Relaxed structures from a DFT study of benzaldehyde adsorbed on amorphous Si3N4 with 4.3 NH2 and 4.3 NH per nm²

They can include metastable forms and reference structures, such as a clean host or a free molecule. Learned potentials proposed many of the starting structures, and made any amorphous part.

A slab (C7H34N46OSi31), relaxed in r2SCAN+rVV10 with the first 39 atoms held:
119
Lattice="10.7284 0 0 0.5929 10.8538 0 0 0 30" pbc="T T F"
H 2.188 4.547 5
H 5.754 2.33 5.18
H 10.494 4.261 5.169
H 3.997 7.335 5.398
H 6.981 8.052 5.417
H 3.483 2.948 5.589
H 6.258 10.457 5.727
H 5.228 4.859 5.786
Si 1.007 4.577 5.898
H 1.956 8.568 6.009
H 10.335 1.802 6.179
N 3.734 6.919 6.282
Si 5.192 1.868 6.478
N 3.711 2.662 6.536
N 8.811 6.255 6.483
H 2.967 10.382 6.474
N 5.474 0.144 6.553
H 8.732 0.884 6.606
H 11.187 8.916 6.608
N 0.959 6.191 6.706
Si 7.428 7.49 6.714
N 8.138 0.096 6.828
Si 4.791 5.75 6.882
Si 2.231 7.385 6.867
N 10.335 8.554 7.019
N 1.193 3.546 7.276
Si 10.277 6.88 7.401
N 3.258 10.443 7.433
Si 10.619 2.415 7.501
N 6.178 6.616 7.522
Si 6.697 0.455 7.707
N 6.376 2.136 7.84
Si 2.889 3.427 7.774
Si 9.291 9.658 7.783
Si 8.696 4.95 7.914
N 7.897 8.588 7.904
N 9.094 3.269 7.985
N 3.942 4.813 8.137
N 2.371 7.853 8.543
Si 2.265 0.796 8.617
N 0.543 1.143 8.564
Si 3.484 9.261 8.631
Si 7.494 3.032 8.839
N 9.801 5.963 8.786
N 7.274 4.744 8.892
N 3.081 2.267 9.003
N 4.978 8.627 8.995
Si 6.634 8.921 9.035
Si 6.42 6.202 9.216
N 7.102 10.532 9.341
N 9.647 10.527 9.309
Si 3.918 5.095 9.82
N 3.424 10.56 9.809
Si 10.525 0.271 9.896
Si 1.97 7.073 10.101
N 7.013 7.601 10.114
N 5.005 6.284 10.232
N 2.295 5.348 10.273
Si 10.038 5.747 10.447
N 7.779 2.464 10.46
Si 8.427 10.335 10.502
Si 3.655 2.452 10.629
N 4.635 3.801 10.627
Si 4.715 7.941 10.619
N 0.967 9.686 10.608
N 10.526 4.11 10.813
N 0.387 7.054 10.756
N 3.038 8 11.139
N 4.736 1.265 11.237
N 10.473 1.361 11.27
Si 9.421 2.779 11.274
N 8.968 8.861 11.349
Si 4.372 10.706 11.265
Si 1.455 4.261 11.376
Si 10.64 8.577 11.413
Si 6.445 1.769 11.548
H 4.987 4.111 11.526
N 8.731 6.029 11.511
Si 7.924 7.514 11.546
N 2.223 2.704 11.59
N 5.237 9.277 11.61
Si 2.142 9.368 11.841
N 7.373 0.376 11.884
Si 1.26 1.403 12.222
H 8.579 5.316 12.219
N 2.934 10.841 12.317
H 5.915 9.175 12.358
H 7.913 10.697 12.74
N 6.214 2.756 12.932
N 8.986 3.245 12.887
N 1.546 4.991 12.948
N 0.851 8.817 12.871
H 1.177 5.931 13.019
N 7.06 7.681 13.035
H 6.733 3.611 13.065
H 5.265 2.86 13.255
H 6.372 6.962 13.254
H 8.401 2.597 13.402
H 9.822 3.409 13.438
O 4.905 5.578 13.485
H 0.955 8.167 13.637
H 1.185 4.414 13.7
N 0.766 1.839 13.831
H 7.662 7.819 13.837
H 4.562 8.127 13.898
H 10.694 1.308 14.153
C 3.98 5.514 14.274
H 1.511 1.713 14.506
H 3.581 4.533 14.594
C 3.789 7.975 14.642
C 3.362 6.677 14.932
H 3.517 10.06 15.026
C 3.205 9.056 15.283
C 2.346 6.475 15.867
H 2.015 5.463 16.081
C 2.191 8.848 16.215
C 1.759 7.557 16.507
H 1.727 9.695 16.706
H 0.967 7.399 17.229

A slab (C7H34N46OSi31), relaxed in r2SCAN+rVV10 with the first 39 atoms held:
119
Lattice="10.7284 0 0 0.5929 10.8538 0 0 0 30" pbc="T T F"
H 2.188 4.547 5
H 5.754 2.33 5.18
H 10.494 4.261 5.169
H 3.997 7.335 5.398
H 6.981 8.052 5.417
H 3.483 2.948 5.589
H 6.258 10.457 5.727
H 5.228 4.859 5.786
Si 1.007 4.577 5.898
H 1.956 8.568 6.009
H 10.335 1.802 6.179
N 3.734 6.919 6.282
Si 5.192 1.868 6.478
N 3.711 2.662 6.536
N 8.811 6.255 6.483
H 2.967 10.382 6.474
N 5.474 0.144 6.553
H 8.732 0.884 6.606
H 11.187 8.916 6.608
N 0.959 6.191 6.706
Si 7.428 7.49 6.714
N 8.138 0.096 6.828
Si 4.791 5.75 6.882
Si 2.231 7.385 6.867
N 10.335 8.554 7.019
N 1.193 3.546 7.276
Si 10.277 6.88 7.401
N 3.258 10.443 7.433
Si 10.619 2.415 7.501
N 6.178 6.616 7.522
Si 6.697 0.455 7.707
N 6.376 2.136 7.84
Si 2.889 3.427 7.774
Si 9.291 9.658 7.783
Si 8.696 4.95 7.914
N 7.897 8.588 7.904
N 9.094 3.269 7.985
N 3.942 4.813 8.137
N 2.371 7.853 8.543
Si 2.261 0.794 8.617
N 0.538 1.139 8.564
Si 3.484 9.261 8.629
Si 7.497 3.028 8.84
N 9.801 5.962 8.787
N 7.274 4.74 8.893
N 3.079 2.258 8.993
N 4.98 8.626 8.996
Si 6.639 8.918 9.038
Si 6.424 6.199 9.217
N 7.101 10.53 9.344
N 9.644 10.523 9.316
Si 3.921 5.096 9.822
N 3.424 10.557 9.81
Si 10.525 0.268 9.901
Si 1.961 7.07 10.099
N 7.031 7.592 10.103
N 2.295 5.347 10.269
N 5.013 6.283 10.252
Si 10.034 5.739 10.448
N 7.788 2.455 10.459
Si 8.423 10.34 10.51
Si 3.659 2.447 10.616
N 4.639 3.789 10.586
Si 4.704 7.946 10.611
N 0.962 9.676 10.603
N 10.522 4.105 10.819
N 11.108 7.051 10.76
N 3.034 7.995 11.137
N 4.741 1.266 11.235
N 10.486 1.35 11.28
Si 9.431 2.766 11.279
Si 4.375 10.707 11.267
Si 1.457 4.257 11.376
Si 10.635 8.574 11.421
N 8.959 8.862 11.371
H 5.126 3.995 11.453
N 8.722 6.018 11.511
Si 7.922 7.508 11.544
Si 6.446 1.775 11.551
N 2.226 2.703 11.566
N 5.249 9.274 11.598
Si 2.14 9.372 11.831
N 7.38 0.385 11.899
Si 1.279 1.413 12.232
H 8.591 5.323 12.238
N 2.938 10.833 12.318
H 5.798 9.124 12.438
H 7.864 10.675 12.729
N 6.184 2.87 12.829
N 9.007 3.189 12.913
N 1.557 4.99 12.941
N 0.858 8.816 12.871
H 1.22 5.94 13.02
N 7.051 7.649 13.041
H 6.919 3.46 13.186
H 4.29 4.988 13.286
H 6.44 6.884 13.302
H 8.548 2.432 13.409
H 5.377 2.787 13.437
H 9.866 3.373 13.427
H 3.953 7.282 13.469
H 0.967 8.171 13.64
H 1.237 4.426 13.718
N 0.849 1.915 13.832
H 7.634 7.874 13.837
H 0.199 1.302 14.309
C 3.917 4.757 14.304
H 1.672 2.028 14.417
C 3.677 7.206 14.516
O 3.884 3.612 14.715
H 3.452 9.326 14.781
C 3.572 5.945 15.105
C 3.382 8.349 15.247
C 3.168 5.828 16.436
C 2.976 8.226 16.573
H 3.099 4.84 16.875
H 2.74 9.113 17.148
C 2.869 6.968 17.165
H 2.554 6.884 18.198

A slab (C7H34N46OSi31), relaxed in r2SCAN+rVV10 with the first 39 atoms held:
119
Lattice="10.7284 0 0 0.5929 10.8538 0 0 0 30" pbc="T T F"
H 2.188 4.547 5
H 5.754 2.33 5.18
H 10.494 4.261 5.169
H 3.997 7.335 5.398
H 6.981 8.052 5.417
H 3.483 2.948 5.589
H 6.258 10.457 5.727
H 5.228 4.859 5.786
Si 1.007 4.577 5.898
H 1.956 8.568 6.009
H 10.335 1.802 6.179
N 3.734 6.919 6.282
Si 5.192 1.868 6.478
N 3.711 2.662 6.536
N 8.811 6.255 6.483
H 2.967 10.382 6.474
N 5.474 0.144 6.553
H 8.732 0.884 6.606
H 11.187 8.916 6.608
N 0.959 6.191 6.706
Si 7.428 7.49 6.714
N 8.138 0.096 6.828
Si 4.791 5.75 6.882
Si 2.231 7.385 6.867
N 10.335 8.554 7.019
N 1.193 3.546 7.276
Si 10.277 6.88 7.401
N 3.258 10.443 7.433
Si 10.619 2.415 7.501
N 6.178 6.616 7.522
Si 6.697 0.455 7.707
N 6.376 2.136 7.84
Si 2.889 3.427 7.774
Si 9.291 9.658 7.783
Si 8.696 4.95 7.914
N 7.897 8.588 7.904
N 9.094 3.269 7.985
N 3.942 4.813 8.137
N 2.371 7.853 8.543
Si 2.263 0.795 8.617
N 0.54 1.138 8.561
Si 3.486 9.26 8.629
Si 7.496 3.029 8.838
N 9.8 5.965 8.786
N 7.275 4.741 8.893
N 3.075 2.262 8.999
N 4.981 8.626 8.995
Si 6.639 8.918 9.039
Si 6.423 6.199 9.217
N 7.102 10.531 9.343
N 9.644 10.526 9.313
Si 3.919 5.094 9.825
N 3.427 10.558 9.809
Si 10.524 0.269 9.895
Si 1.964 7.066 10.099
N 7.029 7.593 10.105
N 5.01 6.283 10.246
N 2.293 5.344 10.273
Si 10.036 5.741 10.444
N 7.79 2.459 10.458
Si 8.424 10.341 10.509
Si 3.655 2.448 10.624
N 4.633 3.792 10.599
Si 4.708 7.944 10.612
N 0.964 9.681 10.603
N 10.524 4.106 10.803
N 11.112 7.049 10.763
N 3.036 7.997 11.131
N 4.744 1.268 11.241
N 10.484 1.354 11.271
Si 9.435 2.772 11.27
Si 4.383 10.706 11.263
Si 1.453 4.254 11.384
Si 10.64 8.575 11.419
N 8.966 8.864 11.365
Si 6.45 1.781 11.545
H 5.086 4.005 11.485
N 8.73 6.023 11.512
Si 7.925 7.511 11.544
N 2.225 2.698 11.586
N 5.255 9.274 11.594
Si 2.147 9.372 11.824
N 7.38 0.388 11.899
Si 1.271 1.398 12.23
H 8.578 5.321 12.228
N 2.947 10.831 12.316
H 5.815 9.125 12.428
H 7.853 10.672 12.724
N 6.203 2.905 12.808
N 9.029 3.21 12.907
N 0.868 8.812 12.871
N 1.52 4.953 12.963
N 7.063 7.668 13.037
H 6.973 3.472 13.132
H 1.007 5.812 13.103
H 6.39 6.954 13.292
H 8.597 2.458 13.433
H 9.882 3.453 13.402
H 3.19 6.949 13.408
H 5.533 2.717 13.54
H 0.981 8.138 13.614
H 1.345 4.307 13.722
N 0.796 1.82 13.842
H 7.644 7.864 13.842
H 10.745 1.273 14.187
H 4.043 4.782 14.179
C 3.862 6.916 14.256
H 1.559 1.717 14.501
H 3.873 9.046 14.559
C 4.356 5.693 14.675
C 4.253 8.089 14.902
C 5.254 5.636 15.746
O 5.49 3.263 15.775
C 5.142 8.039 15.972
C 5.779 4.352 16.225
C 5.645 6.814 16.39
H 5.445 8.951 16.471
H 6.492 4.435 17.075
H 6.34 6.759 17.222

A slab (C7H34N46OSi31), relaxed in r2SCAN+rVV10 with the first 39 atoms held:
119
Lattice="10.7284 0 0 0.5929 10.8538 0 0 0 30" pbc="T T F"
H 2.188 4.547 5
H 5.754 2.33 5.18
H 10.494 4.261 5.169
H 3.997 7.335 5.398
H 6.981 8.052 5.417
H 3.483 2.948 5.589
H 6.258 10.457 5.727
H 5.228 4.859 5.786
Si 1.007 4.577 5.898
H 1.956 8.568 6.009
H 10.335 1.802 6.179
N 3.734 6.919 6.282
Si 5.192 1.868 6.478
N 3.711 2.662 6.536
N 8.811 6.255 6.483
H 2.967 10.382 6.474
N 5.474 0.144 6.553
H 8.732 0.884 6.606
H 11.187 8.916 6.608
N 0.959 6.191 6.706
Si 7.428 7.49 6.714
N 8.138 0.096 6.828
Si 4.791 5.75 6.882
Si 2.231 7.385 6.867
N 10.335 8.554 7.019
N 1.193 3.546 7.276
Si 10.277 6.88 7.401
N 3.258 10.443 7.433
Si 10.619 2.415 7.501
N 6.178 6.616 7.522
Si 6.697 0.455 7.707
N 6.376 2.136 7.84
Si 2.889 3.427 7.774
Si 9.291 9.658 7.783
Si 8.696 4.95 7.914
N 7.897 8.588 7.904
N 9.094 3.269 7.985
N 3.942 4.813 8.137
N 2.371 7.853 8.543
Si 2.257 0.797 8.611
N 0.537 1.136 8.559
Si 3.485 9.26 8.633
Si 7.496 3.03 8.836
N 9.804 5.96 8.788
N 7.273 4.739 8.888
N 3.072 2.261 8.996
N 4.981 8.64 9.026
Si 6.644 8.912 9.042
Si 6.424 6.199 9.216
N 7.1 10.529 9.343
N 9.641 10.523 9.316
Si 3.916 5.1 9.822
N 3.413 10.563 9.807
Si 10.524 0.264 9.894
Si 1.959 7.072 10.108
N 7.046 7.582 10.09
N 5.009 6.284 10.238
N 2.289 5.349 10.273
N 7.789 2.462 10.456
Si 10.03 5.746 10.453
Si 8.418 10.341 10.512
Si 3.654 2.451 10.618
N 4.628 3.796 10.597
Si 4.709 7.936 10.633
N 0.962 9.678 10.609
N 10.524 4.112 10.831
N 11.103 7.057 10.768
N 4.741 1.268 11.227
N 3.035 7.991 11.153
Si 4.384 10.705 11.242
N 10.484 1.352 11.268
Si 9.432 2.769 11.271
Si 1.462 4.26 11.39
Si 10.621 8.582 11.427
N 8.941 8.863 11.366
Si 6.448 1.776 11.537
H 5.08 4.024 11.477
N 8.714 6.013 11.515
N 2.224 2.695 11.582
Si 7.903 7.5 11.555
N 5.286 9.278 11.595
Si 2.139 9.363 11.839
N 7.388 0.398 11.902
Si 1.273 1.394 12.216
H 8.586 5.3 12.225
N 2.955 10.825 12.318
H 5.471 9.149 12.581
H 7.79 10.678 12.712
N 6.181 2.882 12.817
N 9.003 3.178 12.913
N 0.847 8.831 12.877
N 1.584 4.971 12.961
N 7.024 7.484 13.044
H 1.237 5.917 13.053
H 6.923 3.451 13.192
H 8.566 2.401 13.399
H 5.402 2.738 13.437
H 9.855 3.384 13.426
H 7.189 6.679 13.63
H 0.942 8.187 13.649
H 6.996 8.317 13.616
H 1.255 4.392 13.723
N 0.79 1.822 13.831
H 10.78 1.225 14.188
H 4.837 7.737 14.215
O 5.794 10.191 14.378
H 1.567 1.768 14.48
H 3.191 5.985 14.791
C 3.967 7.98 14.815
C 4.706 10.361 14.898
H 3.788 0.529 15.186
C 3.053 6.996 15.153
C 3.753 9.298 15.23
C 1.932 7.32 15.917
C 2.62 9.619 15.98
H 1.218 6.547 16.18
C 1.714 8.631 16.332
H 2.457 10.649 16.283
H 0.835 8.878 16.914

A slab (C7H34N46OSi31), relaxed in r2SCAN+rVV10 with the first 39 atoms held:
119
Lattice="10.7284 0 0 0.5929 10.8538 0 0 0 30" pbc="T T F"
H 2.188 4.547 5
H 5.754 2.33 5.18
H 10.494 4.261 5.169
H 3.997 7.335 5.398
H 6.981 8.052 5.417
H 3.483 2.948 5.589
H 6.258 10.457 5.727
H 5.228 4.859 5.786
Si 1.007 4.577 5.898
H 1.956 8.568 6.009
H 10.335 1.802 6.179
N 3.734 6.919 6.282
Si 5.192 1.868 6.478
N 3.711 2.662 6.536
N 8.811 6.255 6.483
H 2.967 10.382 6.474
N 5.474 0.144 6.553
H 8.732 0.884 6.606
H 11.187 8.916 6.608
N 0.959 6.191 6.706
Si 7.428 7.49 6.714
N 8.138 0.096 6.828
Si 4.791 5.75 6.882
Si 2.231 7.385 6.867
N 10.335 8.554 7.019
N 1.193 3.546 7.276
Si 10.277 6.88 7.401
N 3.258 10.443 7.433
Si 10.619 2.415 7.501
N 6.178 6.616 7.522
Si 6.697 0.455 7.707
N 6.376 2.136 7.84
Si 2.889 3.427 7.774
Si 9.291 9.658 7.783
Si 8.696 4.95 7.914
N 7.897 8.588 7.904
N 9.094 3.269 7.985
N 3.942 4.813 8.137
N 2.371 7.853 8.543
Si 2.255 0.794 8.609
N 0.533 1.14 8.558
Si 3.51 9.253 8.655
Si 7.495 3.034 8.834
N 9.806 5.96 8.791
N 7.274 4.743 8.887
N 3.063 2.266 8.999
N 4.981 8.625 9.109
Si 6.627 8.908 9.056
Si 6.415 6.202 9.203
N 7.1 10.531 9.343
N 9.638 10.526 9.319
Si 3.915 5.111 9.804
N 3.412 10.573 9.81
Si 10.515 0.285 9.896
Si 1.971 7.105 10.105
N 7.064 7.568 10.097
N 5.008 6.283 10.186
N 2.3 5.379 10.279
N 7.791 2.48 10.461
Si 10.056 5.761 10.452
Si 8.412 10.353 10.51
Si 3.648 2.466 10.615
N 4.619 3.81 10.592
N 0.948 9.706 10.619
N 11.111 7.084 10.765
Si 4.735 7.891 10.819
N 10.547 4.138 10.86
N 4.744 1.299 11.23
N 3.012 8.039 11.156
Si 4.382 10.738 11.24
N 10.484 1.38 11.266
Si 9.438 2.794 11.279
Si 1.487 4.288 11.4
Si 10.629 8.601 11.438
N 8.944 8.884 11.402
Si 6.451 1.795 11.537
H 5.098 4.012 11.463
N 8.757 6.03 11.537
Si 7.949 7.508 11.522
N 2.231 2.722 11.593
N 5.312 9.359 11.61
Si 2.133 9.406 11.835
N 7.39 0.414 11.901
Si 1.272 1.423 12.223
N 2.356 0.007 12.315
H 8.659 5.344 12.277
H 6.382 5.633 12.444
H 5.726 9.317 12.53
H 4.157 6.218 12.668
N 4.851 6.965 12.73
H 7.865 10.695 12.724
N 6.182 2.895 12.825
N 9.008 3.208 12.917
N 0.849 8.86 12.888
N 1.681 5.032 12.963
H 1.265 5.952 13.048
O 7.083 7.514 12.953
C 6.166 6.462 13.135
H 6.929 3.43 13.24
H 8.573 2.438 13.417
H 5.4 2.743 13.443
H 9.854 3.431 13.433
H 4.502 7.623 13.424
H 1.393 4.45 13.741
H 0.947 8.206 13.651
N 0.786 1.851 13.835
H 10.732 1.3 14.168
H 1.545 1.723 14.496
H 4.227 5.068 14.466
C 6.21 5.925 14.546
H 8.192 6.635 14.92
C 5.129 5.202 15.056
C 7.358 6.071 15.319
C 5.2 4.637 16.323
C 7.425 5.506 16.588
H 4.355 4.08 16.709
C 6.349 4.786 17.092
H 8.321 5.63 17.184
H 6.403 4.345 18.08
